Relaxed structures from a DFT study of HfCp2Cl2 adsorbed on bare W(110)

They can include metastable forms and reference structures, such as a clean host or a free molecule. Learned potentials proposed many of the starting structures, and made any amorphous part.

A slab (C10Cl2H10HfW64), relaxed in r2SCAN+rVV10 with the first 32 atoms held:
87
Lattice="10.9511 0 0 -3.6504 10.3248 0 0 0 28" pbc="T T F"
W 0.913 1.291 5
W 3.65 1.291 5
W 6.388 1.291 5
W 9.126 1.291 5
W 0 3.872 5
W 2.738 3.872 5
W 5.476 3.872 5
W 8.213 3.872 5
W -0.913 6.453 5
W 1.825 6.453 5
W 4.563 6.453 5
W 7.301 6.453 5
W -1.825 9.034 5
W 0.913 9.034 5
W 3.65 9.034 5
W 6.388 9.034 5
W 0 0 7.235
W 2.738 0 7.235
W 5.476 0 7.235
W 8.213 0 7.235
W -0.913 2.581 7.235
W 1.825 2.581 7.235
W 4.563 2.581 7.235
W 7.301 2.581 7.235
W -1.825 5.162 7.235
W 0.913 5.162 7.235
W 3.65 5.162 7.235
W 6.388 5.162 7.235
W -2.738 7.744 7.235
W 0 7.744 7.235
W 2.738 7.744 7.235
W 5.476 7.744 7.235
W 0.911 1.287 9.476
W 3.653 1.289 9.489
W 6.386 1.29 9.487
W 9.128 1.291 9.476
W 0.005 3.868 9.479
W 2.74 3.869 9.484
W 5.474 3.873 9.465
W 8.216 3.869 9.472
W -0.916 6.449 9.477
W 1.829 6.452 9.475
W 4.561 6.455 9.471
W 7.305 6.457 9.478
W -1.828 9.036 9.474
W 0.911 9.036 9.466
W 3.648 9.037 9.484
W 6.381 9.038 9.48
W -0.902 2.591 11.636
W 7.303 2.602 11.641
W -1.821 5.163 11.643
W 0.891 5.179 11.642
W 3.652 5.175 11.638
W 6.392 5.178 11.61
W -0.003 7.726 11.611
W 2.732 7.717 11.624
W 5.485 7.728 11.64
W 8.208 7.743 11.64
W 7.291 10.318 11.633
W 5.444 0.035 11.698
W 4.609 2.543 11.688
W 1.796 2.601 11.662
W -0.909 10.308 11.657
W 4.587 10.306 11.667
Cl 3.349 3.226 13.749
Cl 3.014 9.831 13.829
H -1.448 9.967 13.853
H 7.858 2.84 13.994
H 5.783 4.457 14.533
Hf 4.989 1.344 14.714
H 0.667 8.519 14.66
C -0.764 10.213 14.675
C 7.136 2.722 14.805
C 6.092 3.608 15.127
C 0.274 9.391 15.163
H 1.906 1.687 15.546
C 2.665 0.924 15.621
C 7.214 1.743 15.832
H 7.936 0.942 15.883
C 5.499 3.173 16.334
C 0.718 9.926 16.39
C 3.57 0.74 16.683
C 6.219 2.035 16.783
H 4.668 3.646 16.835
H 1.509 9.521 17.004
H 3.637 1.355 17.566
H 6.037 1.483 17.691

A slab (C10Cl2H10HfW64), relaxed in r2SCAN+rVV10 with the first 32 atoms held:
87
Lattice="10.9511 0 0 -3.6504 10.3248 0 0 0 28" pbc="T T F"
W 0.913 1.291 5
W 3.65 1.291 5
W 6.388 1.291 5
W 9.126 1.291 5
W 0 3.872 5
W 2.738 3.872 5
W 5.476 3.872 5
W 8.213 3.872 5
W -0.913 6.453 5
W 1.825 6.453 5
W 4.563 6.453 5
W 7.301 6.453 5
W -1.825 9.034 5
W 0.913 9.034 5
W 3.65 9.034 5
W 6.388 9.034 5
W 0 0 7.235
W 2.738 0 7.235
W 5.476 0 7.235
W 8.213 0 7.235
W -0.913 2.581 7.235
W 1.825 2.581 7.235
W 4.563 2.581 7.235
W 7.301 2.581 7.235
W -1.825 5.162 7.235
W 0.913 5.162 7.235
W 3.65 5.162 7.235
W 6.388 5.162 7.235
W -2.738 7.744 7.235
W 0 7.744 7.235
W 2.738 7.744 7.235
W 5.476 7.744 7.235
W 0.905 1.286 9.475
W 3.648 1.298 9.483
W 6.378 1.297 9.471
W 9.123 1.293 9.477
W 0.008 3.864 9.49
W 2.724 3.866 9.486
W 5.485 3.875 9.466
W 8.212 3.874 9.476
W -0.901 6.442 9.484
W 1.82 6.448 9.472
W 4.574 6.471 9.463
W 7.295 6.459 9.483
W -1.825 9.03 9.472
W 0.92 9.026 9.465
W 3.652 9.032 9.481
W 6.394 9.037 9.481
W 8.22 0.036 11.62
W -0.906 2.578 11.643
W 7.284 2.583 11.634
W 3.661 5.149 11.577
W 9.111 5.152 11.618
W 8.201 7.73 11.646
W 0.012 7.751 11.617
W -0.918 10.28 11.608
W 1.827 10.324 11.629
W 7.298 10.321 11.636
W 4.577 2.548 11.698
W 1.788 2.574 11.688
W 6.363 5.142 11.662
W 5.493 7.723 11.682
W 2.716 7.79 11.667
W 0.975 5.162 11.785
H 0.03 5.442 13.543
Cl 3.958 7.573 13.849
Cl 3.163 2.496 13.852
C 0.882 5.349 14.296
H 6.558 5.6 14.299
H 5.887 3.022 14.585
Hf 3.362 5.034 14.621
H 1.308 7.505 14.651
H 0.711 3.219 14.918
C 5.886 5.186 15.044
C 1.323 6.492 15.028
C 5.557 3.833 15.219
C 1.009 4.226 15.168
C 5.239 5.929 16.071
H 5.316 6.994 16.223
C 4.691 3.727 16.336
C 1.786 6.069 16.28
C 1.59 4.66 16.367
H 4.262 2.813 16.719
C 4.537 5.019 16.885
H 2.198 6.708 17.046
H 1.835 4.035 17.213
H 3.96 5.271 17.761

A slab (C10Cl2H10HfW64), relaxed in r2SCAN+rVV10 with the first 32 atoms held:
87
Lattice="10.9511 0 0 -3.6504 10.3248 0 0 0 28" pbc="T T F"
W 0.913 1.291 5
W 3.65 1.291 5
W 6.388 1.291 5
W 9.126 1.291 5
W 0 3.872 5
W 2.738 3.872 5
W 5.476 3.872 5
W 8.213 3.872 5
W -0.913 6.453 5
W 1.825 6.453 5
W 4.563 6.453 5
W 7.301 6.453 5
W -1.825 9.034 5
W 0.913 9.034 5
W 3.65 9.034 5
W 6.388 9.034 5
W 0 0 7.235
W 2.738 0 7.235
W 5.476 0 7.235
W 8.213 0 7.235
W -0.913 2.581 7.235
W 1.825 2.581 7.235
W 4.563 2.581 7.235
W 7.301 2.581 7.235
W -1.825 5.162 7.235
W 0.913 5.162 7.235
W 3.65 5.162 7.235
W 6.388 5.162 7.235
W -2.738 7.744 7.235
W 0 7.744 7.235
W 2.738 7.744 7.235
W 5.476 7.744 7.235
W 0.911 1.29 9.478
W 3.648 1.283 9.464
W 6.378 1.293 9.486
W 9.115 1.298 9.482
W 0.004 3.869 9.464
W 2.751 3.861 9.48
W 5.487 3.864 9.48
W 8.207 3.881 9.487
W -0.908 6.45 9.483
W 4.577 6.444 9.48
W 1.826 6.452 9.468
W 7.307 6.458 9.464
W -1.825 9.034 9.487
W 0.917 9.031 9.483
W 3.654 9.031 9.464
W 6.388 9.036 9.478
W -0.897 2.585 11.637
W 1.812 2.572 11.623
W -1.791 5.174 11.611
W 0.922 5.151 11.641
W 3.606 5.194 11.62
W -2.736 7.745 11.635
W 0.003 7.741 11.648
W 2.752 7.738 11.641
W 5.48 7.758 11.623
W -0.914 10.323 11.634
W 1.826 10.288 11.611
W 4.564 10.308 11.637
W 7.325 2.563 11.726
W -3.645 10.321 11.651
W 4.556 2.566 11.753
W 6.4 5.173 11.754
C 4.747 4.387 13.515
C 6.13 2.487 13.788
C 6.996 3.708 13.789
H 3.866 5.011 13.77
C 4.707 2.922 13.888
C 6.117 4.908 13.889
H 6.447 1.57 14.262
H 7.967 3.711 14.264
H 3.919 2.399 14.423
H 6.35 5.823 14.425
H 2.359 4.434 15.393
H 3.923 6.629 15.398
Hf 5.445 3.89 15.963
C 3.085 4.696 16.152
C 3.91 5.855 16.155
Cl 5.52 1.673 16.841
Cl 7.562 4.546 16.844
C 3.363 3.963 17.325
C 4.693 5.828 17.329
H 2.919 3.02 17.603
H 5.44 6.553 17.609
C 4.368 4.652 18.045
H 4.829 4.321 18.963

A slab (C10Cl2H10HfW64), relaxed in r2SCAN+rVV10 with the first 32 atoms held:
87
Lattice="10.9511 0 0 -3.6504 10.3248 0 0 0 28" pbc="T T F"
W 0.913 1.291 5
W 3.65 1.291 5
W 6.388 1.291 5
W 9.126 1.291 5
W 0 3.872 5
W 2.738 3.872 5
W 5.476 3.872 5
W 8.213 3.872 5
W -0.913 6.453 5
W 1.825 6.453 5
W 4.563 6.453 5
W 7.301 6.453 5
W -1.825 9.034 5
W 0.913 9.034 5
W 3.65 9.034 5
W 6.388 9.034 5
W 0 0 7.235
W 2.738 0 7.235
W 5.476 0 7.235
W 8.213 0 7.235
W -0.913 2.581 7.235
W 1.825 2.581 7.235
W 4.563 2.581 7.235
W 7.301 2.581 7.235
W -1.825 5.162 7.235
W 0.913 5.162 7.235
W 3.65 5.162 7.235
W 6.388 5.162 7.235
W -2.738 7.744 7.235
W 0 7.744 7.235
W 2.738 7.744 7.235
W 5.476 7.744 7.235
W 0.909 1.287 9.477
W 3.654 1.29 9.476
W 6.386 1.294 9.47
W 9.13 1.295 9.478
W -0.002 3.873 9.474
W 2.736 3.875 9.467
W 5.473 3.876 9.484
W 8.206 3.876 9.48
W -0.914 6.449 9.476
W 1.828 6.451 9.489
W 4.56 6.453 9.487
W 7.302 6.453 9.476
W -1.821 9.03 9.479
W 0.915 9.032 9.484
W 3.648 9.036 9.465
W 6.391 9.031 9.472
W 0.004 0.002 11.643
W 2.712 0.018 11.642
W 5.476 0.011 11.642
W 8.217 0.016 11.609
W 1.822 2.564 11.613
W 4.557 2.552 11.621
W 7.307 2.566 11.64
W 10.033 2.581 11.64
W 9.117 5.156 11.632
W -2.728 7.754 11.636
W 5.479 7.766 11.638
W 0.918 5.147 11.66
W 6.411 5.145 11.669
W 3.621 5.198 11.701
W 2.785 7.706 11.685
W -0.031 7.764 11.66
Cl 1.52 8.433 13.729
Cl 4.833 4.71 13.847
H 0.382 4.811 13.835
H 6.041 8 14.019
H 3.979 9.652 14.503
H 2.5 3.395 14.689
C 1.06 5.081 14.656
Hf 3.157 6.547 14.712
C 5.312 7.908 14.825
C 4.27 8.808 15.114
C 2.094 4.272 15.173
H 0.054 6.885 15.484
C 0.817 6.129 15.584
H 6.072 6.135 15.944
C 5.361 6.943 15.867
C 3.651 8.396 16.316
C 2.513 4.825 16.4
C 1.705 5.965 16.663
C 4.353 7.26 16.796
H 2.816 8.885 16.794
H 3.296 4.434 17.033
H 1.751 6.591 17.539
H 4.146 6.723 17.708

A slab (C10Cl2H10HfW64), relaxed in r2SCAN+rVV10 with the first 32 atoms held:
87
Lattice="10.9511 0 0 -3.6504 10.3248 0 0 0 28" pbc="T T F"
W 0.913 1.291 5
W 3.65 1.291 5
W 6.388 1.291 5
W 9.126 1.291 5
W 0 3.872 5
W 2.738 3.872 5
W 5.476 3.872 5
W 8.213 3.872 5
W -0.913 6.453 5
W 1.825 6.453 5
W 4.563 6.453 5
W 7.301 6.453 5
W -1.825 9.034 5
W 0.913 9.034 5
W 3.65 9.034 5
W 6.388 9.034 5
W 0 0 7.235
W 2.738 0 7.235
W 5.476 0 7.235
W 8.213 0 7.235
W -0.913 2.581 7.235
W 1.825 2.581 7.235
W 4.563 2.581 7.235
W 7.301 2.581 7.235
W -1.825 5.162 7.235
W 0.913 5.162 7.235
W 3.65 5.162 7.235
W 6.388 5.162 7.235
W -2.738 7.744 7.235
W 0 7.744 7.235
W 2.738 7.744 7.235
W 5.476 7.744 7.235
W 0.899 1.281 9.445
W 3.643 1.289 9.477
W 6.383 1.294 9.506
W 9.114 1.305 9.472
W 0.005 3.865 9.468
W 2.755 3.865 9.483
W 5.47 3.855 9.516
W 8.198 3.876 9.474
W 1.838 6.437 9.465
W -0.912 6.453 9.461
W 4.567 6.454 9.489
W 7.301 6.471 9.458
W -1.822 9.037 9.473
W 0.922 9.031 9.476
W 3.664 9.028 9.496
W 6.381 9.045 9.475
W 10.94 0.004 11.621
W -0.891 2.592 11.593
W 1.822 2.592 11.644
W -1.796 5.173 11.608
W 0.869 5.213 11.593
W 6.44 5.226 11.645
W 0.001 7.748 11.636
W 2.758 7.694 11.647
W -2.709 7.764 11.601
W -0.904 10.302 11.615
W 4.595 10.297 11.646
W 5.419 0.007 11.665
W 5.496 7.722 11.693
W 4.589 2.511 11.756
W 7.286 2.632 11.782
W 3.649 5.147 11.767
C 3.027 3.26 13.419
H 8.381 2.073 13.517
H 1.872 2.956 13.545
Cl 3.079 9.397 13.569
H 2.62 5.496 13.758
C 3.283 4.637 13.986
Cl 6.175 6.577 13.953
Hf 5.827 3.974 14.161
H 8.917 4.689 14.172
H 3.859 1.344 14.279
C 3.884 2.423 14.315
C 7.852 2.714 14.289
C 8.251 4.022 14.705
H 6.592 1.191 15.323
C 7.044 2.171 15.333
C 3.766 4.491 15.336
C 4.054 3.135 15.544
C 7.629 4.302 15.937
H 3.796 5.283 16.071
C 6.911 3.151 16.335
H 4.338 2.679 16.478
H 7.706 5.228 16.487
H 6.355 3.052 17.254

A slab (C10Cl2H10HfW64), relaxed in r2SCAN+rVV10 with the first 32 atoms held:
87
Lattice="10.9511 0 0 -3.6504 10.3248 0 0 0 28" pbc="T T F"
W 0.913 1.291 5
W 3.65 1.291 5
W 6.388 1.291 5
W 9.126 1.291 5
W 0 3.872 5
W 2.738 3.872 5
W 5.476 3.872 5
W 8.213 3.872 5
W -0.913 6.453 5
W 1.825 6.453 5
W 4.563 6.453 5
W 7.301 6.453 5
W -1.825 9.034 5
W 0.913 9.034 5
W 3.65 9.034 5
W 6.388 9.034 5
W 0 0 7.235
W 2.738 0 7.235
W 5.476 0 7.235
W 8.213 0 7.235
W -0.913 2.581 7.235
W 1.825 2.581 7.235
W 4.563 2.581 7.235
W 7.301 2.581 7.235
W -1.825 5.162 7.235
W 0.913 5.162 7.235
W 3.65 5.162 7.235
W 6.388 5.162 7.235
W -2.738 7.744 7.235
W 0 7.744 7.235
W 2.738 7.744 7.235
W 5.476 7.744 7.235
W 0.911 1.296 9.467
W 3.647 1.278 9.469
W 6.377 1.284 9.472
W 9.123 1.307 9.451
W -0.006 3.886 9.483
W 2.756 3.868 9.488
W 5.476 3.881 9.483
W 8.207 3.885 9.477
W 1.832 6.442 9.476
W -0.899 6.458 9.463
W 4.563 6.45 9.508
W 7.315 6.463 9.477
W -1.825 9.037 9.476
W 0.919 9.024 9.476
W 3.641 9.036 9.49
W 6.379 9.042 9.47
W 8.202 0.021 11.632
W 10.941 0.003 11.634
W -0.874 2.557 11.606
W 1.801 2.569 11.62
W 7.295 2.56 11.633
W 0.896 5.155 11.613
W -0.002 7.724 11.639
W -2.741 7.769 11.623
W -0.943 10.306 11.611
W 5.442 0.022 11.682
W 4.526 2.537 11.679
W 6.413 5.208 11.698
W 9.097 5.175 11.724
W 2.692 7.771 11.652
W 5.532 7.755 11.69
W 3.649 5.108 11.764
H 5.245 6.146 12.807
H 8.305 2.247 13.328
C 7.821 4.575 13.495
Cl 4.185 8.728 13.582
H 2.757 5.616 13.662
C 7.813 3.149 13.865
Cl 4.912 1.321 13.977
Hf 5.534 3.855 14.198
C 3.389 5.061 14.405
H 2.458 3.038 14.462
C 7.566 5.252 14.744
H 7.459 6.325 14.829
C 3.105 3.77 14.922
H 4.676 6.702 15.215
C 7.607 3.014 15.263
C 4.29 5.699 15.31
H 7.623 2.09 15.822
C 7.486 4.325 15.793
C 3.86 3.591 16.098
C 4.56 4.796 16.355
H 3.883 2.698 16.704
H 7.353 4.561 16.838
H 5.19 4.988 17.209

A slab (C10Cl2H10HfW64), relaxed in rev-vdW-DF2 with the first 32 atoms held:
87
Lattice="10.9873 0 0 -3.6624 10.3589 0 0 0 28.0924" pbc="T T F"
W 0.916 1.295 5.016
W 3.662 1.295 5.016
W 6.409 1.295 5.016
W 9.156 1.295 5.016
W 0 3.885 5.016
W 2.747 3.885 5.016
W 5.494 3.885 5.016
W 8.24 3.885 5.016
W -0.916 6.474 5.016
W 1.831 6.474 5.016
W 4.578 6.474 5.016
W 7.325 6.474 5.016
W -1.831 9.064 5.016
W 0.916 9.064 5.016
W 3.662 9.064 5.016
W 6.409 9.064 5.016
W 0 0 7.259
W 2.747 0 7.259
W 5.494 0 7.259
W 8.24 0 7.259
W -0.916 2.59 7.259
W 1.831 2.59 7.259
W 4.578 2.59 7.259
W 7.325 2.59 7.259
W -1.831 5.179 7.259
W 0.916 5.179 7.259
W 3.662 5.179 7.259
W 6.409 5.179 7.259
W -2.747 7.77 7.259
W 0 7.77 7.259
W 2.747 7.77 7.259
W 5.494 7.77 7.259
W 0.913 1.294 9.504
W 3.669 1.293 9.517
W 6.404 1.296 9.519
W 9.159 1.297 9.504
W 0.007 3.88 9.508
W 2.752 3.88 9.509
W 5.494 3.882 9.494
W 8.243 3.882 9.502
W -0.92 6.471 9.505
W 1.832 6.473 9.499
W 4.577 6.475 9.499
W 7.328 6.478 9.504
W -1.834 9.067 9.502
W 0.917 9.065 9.493
W 3.659 9.068 9.509
W 6.404 9.069 9.508
W 3.671 5.202 11.648
W 6.411 5.2 11.646
W -0.002 7.75 11.646
W 5.452 0.036 11.738
W -0.906 2.598 11.669
W 1.808 2.605 11.693
W 4.615 2.552 11.742
W 7.326 2.608 11.677
W -1.826 5.182 11.675
W 0.905 5.19 11.674
W 2.74 7.748 11.65
W 5.509 7.756 11.674
W 8.236 7.768 11.678
W -0.92 10.338 11.668
W 4.604 10.34 11.692
W 7.316 10.349 11.672
Cl 3.058 9.825 13.848
Cl 3.38 3.064 13.885
H 7.841 2.975 13.954
H -1.446 10.123 14.074
H 0.646 8.508 14.604
H 5.709 4.444 14.709
Hf 5.072 1.279 14.822
C 7.164 2.758 14.796
C -0.73 10.233 14.899
C 6.102 3.58 15.242
C 0.328 9.353 15.212
H 8.147 0.976 15.728
C 7.375 1.74 15.769
C 2.846 0.849 15.936
H 2.11 1.647 15.997
C 0.92 9.786 16.427
C 5.633 3.063 16.475
C 6.441 1.937 16.811
C 3.848 0.557 16.888
H 1.761 9.312 16.929
H 4.821 3.476 17.069
H 6.366 1.337 17.713
H 4.019 1.101 17.812

A slab (C10Cl2H10HfW64), relaxed in vdW-DF2 with the first 32 atoms held:
87
Lattice="11.2424 0 0 -3.7475 10.5994 0 0 0 28.7448" pbc="T T F"
W 0.937 1.325 5.133
W 3.747 1.325 5.133
W 6.558 1.325 5.133
W 9.369 1.325 5.133
W 0 3.975 5.133
W 2.811 3.975 5.133
W 5.622 3.975 5.133
W 8.431 3.975 5.133
W -0.937 6.625 5.133
W 1.873 6.625 5.133
W 4.684 6.625 5.133
W 7.495 6.625 5.133
W -1.874 9.274 5.133
W 0.937 9.274 5.133
W 3.747 9.274 5.133
W 6.558 9.274 5.133
W 0 0 7.428
W 2.811 0 7.428
W 5.622 0 7.428
W 8.431 0 7.428
W -0.937 2.65 7.428
W 1.873 2.65 7.428
W 4.684 2.65 7.428
W 7.495 2.65 7.428
W -1.874 5.299 7.428
W 0.937 5.299 7.428
W 3.747 5.299 7.428
W 6.558 5.299 7.428
W -2.811 7.95 7.428
W 0 7.95 7.428
W 2.811 7.95 7.428
W 5.622 7.95 7.428
W 0.936 1.326 9.729
W 3.767 1.319 9.747
W 9.371 1.323 9.729
W 0 3.976 9.727
W 2.821 3.967 9.733
W 5.618 3.968 9.725
W 8.434 3.973 9.724
W -0.938 6.625 9.73
W 1.874 6.623 9.722
W 4.686 6.625 9.72
W 7.496 6.625 9.729
W -1.876 9.278 9.726
W 0.939 9.278 9.724
W 3.74 9.281 9.733
W 6.557 9.275 9.73
W 6.54 1.329 9.75
W 1.839 2.645 11.927
W -0.937 2.66 11.945
W 7.5 2.678 11.929
W 0.925 5.296 11.946
W 3.754 5.321 11.914
W 6.559 5.32 11.928
W -0.001 7.933 11.929
W 2.803 7.921 11.909
W 5.635 7.947 11.945
W -0.941 10.579 11.931
W 4.721 10.594 11.941
W -1.867 5.299 11.953
W 8.428 7.952 11.956
W 7.495 10.589 11.952
W 5.586 0.039 12.06
W 4.72 2.615 12.079
Cl 2.997 10.13 14.41
Cl 3.77 3.175 14.502
H 8.166 2.742 14.67
H 2.308 0.14 14.803
H 0.446 8.886 15.251
H 6.252 4.476 15.397
C 2.981 0.107 15.648
Hf 5.282 1.358 15.57
C 7.55 2.677 15.555
C 0.216 9.72 15.896
C 6.56 3.607 15.956
H 8.33 0.835 16.557
C 7.65 1.672 16.566
C 3.001 1.037 16.733
H 2.357 1.894 16.84
C 0.873 10.042 17.119
C 6.019 3.173 17.199
C 3.998 0.615 17.648
C 6.719 1.986 17.586
H 1.665 9.473 17.58
H 5.25 3.675 17.765
H 6.58 1.434 18.501
H 4.231 1.09 18.587

A slab (C10Cl2H10HfW64), relaxed in rev-vdW-DF2 with the first 32 atoms held:
87
Lattice="10.9873 0 0 -3.6624 10.3589 0 0 0 28.0924" pbc="T T F"
W 0.916 1.295 5.016
W 3.662 1.295 5.016
W 6.409 1.295 5.016
W 9.156 1.295 5.016
W 0 3.885 5.016
W 2.747 3.885 5.016
W 5.494 3.885 5.016
W 8.24 3.885 5.016
W -0.916 6.474 5.016
W 1.831 6.474 5.016
W 4.578 6.474 5.016
W 7.325 6.474 5.016
W -1.831 9.064 5.016
W 0.916 9.064 5.016
W 3.662 9.064 5.016
W 6.409 9.064 5.016
W 0 0 7.259
W 2.747 0 7.259
W 5.494 0 7.259
W 8.24 0 7.259
W -0.916 2.59 7.259
W 1.831 2.59 7.259
W 4.578 2.59 7.259
W 7.325 2.59 7.259
W -1.831 5.179 7.259
W 0.916 5.179 7.259
W 3.662 5.179 7.259
W 6.409 5.179 7.259
W -2.747 7.77 7.259
W 0 7.77 7.259
W 2.747 7.77 7.259
W 5.494 7.77 7.259
W 0.914 1.298 9.491
W 3.66 1.282 9.495
W 6.398 1.29 9.499
W 9.15 1.31 9.476
W -0.005 3.899 9.509
W 2.764 3.877 9.514
W 5.49 3.897 9.518
W 8.236 3.898 9.503
W -0.904 6.481 9.498
W 1.843 6.46 9.509
W 4.575 6.471 9.53
W 7.339 6.485 9.508
W -1.826 9.066 9.497
W 0.923 9.05 9.505
W 3.654 9.065 9.514
W 6.4 9.068 9.502
W -0.874 2.571 11.635
W 0.898 5.163 11.648
W -0.946 10.327 11.638
W -0.006 0.021 11.658
W 5.458 0.02 11.702
W 8.234 0.025 11.664
W 1.809 2.575 11.658
W 4.533 2.554 11.71
W 7.32 2.575 11.665
W 6.417 5.21 11.739
W -0.001 7.742 11.676
W -2.732 7.794 11.678
W 2.727 7.793 11.681
W 5.539 7.775 11.705
W 3.695 5.134 11.812
W 9.141 5.167 11.755
H 6.823 7.017 12.837
H 8.308 2.27 13.388
C 7.835 4.605 13.545
H 2.783 5.726 13.644
Cl 4.207 8.761 13.63
C 7.811 3.177 13.918
Cl 4.914 1.368 14.012
Hf 5.533 3.91 14.236
C 3.425 5.153 14.383
H 2.43 3.147 14.473
C 7.59 5.29 14.798
C 3.099 3.875 14.93
H 7.499 6.371 14.893
H 4.74 6.788 15.19
C 7.593 3.045 15.319
C 4.325 5.791 15.302
H 7.595 2.113 15.882
C 7.492 4.362 15.85
C 3.837 3.699 16.122
C 4.56 4.9 16.37
H 3.829 2.813 16.753
H 7.361 4.603 16.902
H 5.185 5.096 17.236

A slab (C10Cl2H10HfW64), relaxed in vdW-DF2 with the first 32 atoms held:
87
Lattice="11.2424 0 0 -3.7475 10.5994 0 0 0 28.7448" pbc="T T F"
W 0.937 1.325 5.133
W 3.747 1.325 5.133
W 6.558 1.325 5.133
W 9.369 1.325 5.133
W 0 3.975 5.133
W 2.811 3.975 5.133
W 5.622 3.975 5.133
W 8.431 3.975 5.133
W -0.937 6.625 5.133
W 1.873 6.625 5.133
W 4.684 6.625 5.133
W 7.495 6.625 5.133
W -1.874 9.274 5.133
W 0.937 9.274 5.133
W 3.747 9.274 5.133
W 6.558 9.274 5.133
W 0 0 7.428
W 2.811 0 7.428
W 5.622 0 7.428
W 8.431 0 7.428
W -0.937 2.65 7.428
W 1.873 2.65 7.428
W 4.684 2.65 7.428
W 7.495 2.65 7.428
W -1.874 5.299 7.428
W 0.937 5.299 7.428
W 3.747 5.299 7.428
W 6.558 5.299 7.428
W -2.811 7.95 7.428
W 0 7.95 7.428
W 2.811 7.95 7.428
W 5.622 7.95 7.428
W 0.949 1.325 9.725
W 3.749 1.326 9.737
W 6.553 1.32 9.731
W 9.376 1.312 9.723
W -0.011 3.987 9.733
W 2.823 3.969 9.746
W 5.616 3.973 9.74
W 8.415 3.991 9.733
W -0.921 6.627 9.711
W 1.874 6.622 9.717
W 4.703 6.609 9.745
W 7.517 6.615 9.723
W -1.879 9.29 9.727
W 0.936 9.279 9.725
W 3.746 9.279 9.721
W 6.549 9.284 9.736
W 1.87 2.642 11.944
W 7.52 2.604 11.864
W -0.913 2.666 11.898
W 0.911 5.295 11.942
W 3.709 5.276 11.938
W -0.002 7.93 11.942
W 2.789 7.922 11.914
W 5.609 7.931 11.927
W -2.765 7.975 11.889
W -0.952 10.594 11.944
W 1.873 10.558 11.932
W 8.383 0.018 11.995
W -3.723 10.586 11.998
W 4.683 2.644 12.07
W 9.338 5.288 12.059
W 6.59 5.362 12.105
H 5.874 6.441 13.475
C 8.13 5.047 14.045
Cl 5.964 10.205 14.178
H 8.157 2.803 14.386
Cl 5.011 2.442 14.741
C 8.082 3.802 14.8
H 2.52 5.358 14.821
Hf 5.776 4.895 14.949
H 8.022 7.14 14.889
H 3.983 7.622 14.892
C 8.017 6.076 15.078
C 3.326 5.57 15.505
C 4.092 6.775 15.551
C 7.915 4.058 16.177
C 7.906 5.48 16.348
C 3.751 4.743 16.583
C 5.005 6.677 16.63
H 3.362 3.766 16.818
H 5.708 7.439 16.926
H 7.856 3.32 16.962
C 4.796 5.414 17.271
H 7.831 5.998 17.292
H 5.321 5.047 18.14
